Relaxed surfaces of Ca3Al2O6He (I4/mmm)

Miller indices refer to the conventional cell with roughly a = 3.7 Å, c = 19.1 Å. A slab's termination, or an adsorbate's site, needn't be the most stable one. Unless it was free, the lattice is the bulk crystal's, which may come from another functional.

A (101) slab (6 Al, 9 Ca, 3 He and 18 O atoms), relaxed in r2SCAN with the first 15 atoms held:
36
Lattice="3.6607 0 0 -1.8303 9.7888 0 0 0 25.5005" pbc="T T F"
Al 0 6.754 10.724
O 1.83 7.145 10.798
He 0 8.762 11.106
O 0 0.59 11.414
Al 1.83 0.981 11.488
O 1.83 2.722 11.82
Ca 1.83 4.953 12.244
O 0 6.803 12.596
Ca 1.83 8.42 12.904
O 1.83 0.248 13.212
Ca 0 2.098 13.564
O 0 4.329 13.989
Al 0 6.07 14.32
O 1.83 6.461 14.394
He 0 8.078 14.702
He 0 8.605 5.206
O 0 1.275 7.667
Al 1.83 1.69 8.038
O 1.83 3.366 8.547
Ca 1.83 5.613 8.839
O 0 7.298 8.923
Ca 1.83 9.062 9.188
O 1.83 0.78 9.59
Ca 0 2.831 10.006
O 0 5.005 10.476
O 1.83 9.649 15.024
Al 1.83 0.253 15.083
O 1.83 2.012 15.331
Ca 1.83 4.197 15.798
O 0 6.256 16.219
Ca 1.83 7.755 16.631
O 0 9.515 16.891
Ca 0 1.412 16.965
O 0 3.663 17.25
Al 0 5.336 17.766
O 1.83 5.747 18.14

A (001) slab (4 Al, 6 Ca, 2 He and 12 O atoms), relaxed in r2SCAN:
24
Lattice="3.6607 0 0 0 3.6607 0 0 0 32.2686" pbc="T T F"
O 0 0 7.505
Ca 1.83 1.83 7.817
Al 0 0 9.267
O 1.83 0 9.68
O 0 1.83 9.68
He 0 0 11.326
Ca 1.83 1.83 11.33
O 1.83 0 12.973
O 0 1.83 12.973
Al 0 0 13.37
Ca 1.83 1.83 14.856
O 0 0 15.142
O 1.83 1.83 17.127
Ca 0 0 17.412
Al 1.83 1.83 18.899
O 1.83 0 19.295
O 0 1.83 19.295
Ca 0 0 20.939
He 1.83 1.83 20.943
O 1.83 0 22.589
O 0 1.83 22.589
Al 1.83 1.83 23.002
Ca 0 0 24.452
O 1.83 1.83 24.764

A (110) slab (8 Al, 12 Ca, 4 He and 24 O atoms), relaxed in r2SCAN with the first 20 atoms held:
48
Lattice="5.177 0 0 -2.5885 9.6162 0 0 0 25.3739" pbc="T T F"
He 0 0 11.393
Ca 2.588 0 11.393
Al 0 2.044 11.393
Ca 2.588 3.529 11.393
O 0 3.816 11.393
O 2.588 5.8 11.393
Ca 0 6.087 11.393
Al 2.588 7.572 11.393
O 1.294 1.646 12.687
O 3.883 1.646 12.687
O -1.294 7.97 12.687
O 1.294 7.97 12.687
Ca 0 0 13.981
He 2.588 0 13.981
Al 2.588 2.044 13.981
Ca 0 3.529 13.981
O 2.588 3.816 13.981
O 0 5.8 13.981
Ca 2.588 6.087 13.981
Al 0 7.572 13.981
He 4.077 0 6.154
O 1.44 1.747 7.669
O -1.148 7.87 7.669
Ca 0.305 0 8.429
Ca 0.068 3.557 8.832
Ca 2.656 6.059 8.832
Al 2.511 2.103 8.951
O 2.799 3.84 9.03
O 0.21 5.776 9.03
Al -0.078 7.513 8.951
O 4.002 1.565 9.833
O 1.413 8.052 9.833
O 1.368 1.679 10.254
O -1.221 7.938 10.254
O 3.956 1.679 15.12
O 1.368 7.938 15.12
O 1.413 1.565 15.541
O -1.175 8.052 15.541
O 0.21 3.84 16.344
O 2.799 5.776 16.344
Al -0.078 2.103 16.423
Al 2.511 7.513 16.423
Ca 2.656 3.557 16.542
Ca 0.068 6.059 16.542
Ca 2.894 0 16.945
O 4.029 1.747 17.705
O 1.44 7.87 17.705
He 1.488 0 19.22

A (102) slab (12 Al, 18 Ca, 6 He and 36 O atoms), relaxed in r2SCAN with the first 31 atoms held:
72
Lattice="3.6607 0 0 0 20.5788 0 0 0 26.7613" pbc="T T F"
Ca 1.83 7.034 11.284
He 1.83 17.323 11.284
O 0 2.816 11.637
Ca 0 13.373 11.739
O 0 8.572 11.87
O 0 18.861 11.87
Al 1.83 19.233 12.011
Al 0 4.472 12.267
O 1.83 4.844 12.409
O 1.83 15.133 12.409
Ca 1.83 10.332 12.54
O 1.83 0.311 12.642
He 0 6.382 12.995
Ca 0 16.672 12.995
O 1.83 12.454 13.348
Ca 1.83 2.433 13.45
O 1.83 7.921 13.58
O 1.83 18.21 13.58
Al 0 8.293 13.722
Al 1.83 14.11 13.978
O 0 4.193 14.12
O 0 14.482 14.12
Ca 0 19.97 14.25
O 0 9.949 14.352
Ca 1.83 5.731 14.705
He 1.83 16.021 14.705
O 0 1.513 15.058
Ca 0 12.071 15.16
O 0 7.27 15.291
O 0 17.559 15.291
Al 1.83 17.931 15.432
He 1.83 18.281 5.172
He 0 7.411 6.909
O 0 12.569 7.996
O 0 20.225 8.292
Ca 0 14.651 8.504
Al 1.83 20.553 8.72
Ca 1.83 11.861 8.897
O 1.83 16.348 8.913
Ca 0 17.938 9.438
O 1.83 1.546 9.506
O 1.83 9.235 9.918
O 1.83 13.777 10.075
O 1.83 19.424 10.118
Ca 1.83 3.653 10.204
Al 0 9.534 10.383
Al 1.83 15.469 10.573
O 0 5.468 10.673
O 0 15.864 10.72
Ca 0 0.699 10.846
O 0 11.136 11.017
Al 0 3.17 15.737
Ca 1.83 9.295 15.789
O 1.83 3.609 15.885
O 1.83 14.016 15.88
O 1.83 19.602 15.98
He 0 5.135 16.072
O 1.83 11.36 16.467
Ca 0 15.429 16.524
Ca 1.83 1.042 16.87
O 1.83 17.059 17.104
Al 0 7.139 17.249
O 1.83 7.725 17.334
Al 1.83 12.905 17.284
Ca 0 18.666 17.508
O 0 2.802 17.564
O 0 13.231 17.71
O 0 5.669 18.119
O 0 0.17 18.236
Ca 1.83 4.286 18.256
Al 0 1.731 19.004
O 1.83 2.1 19.43
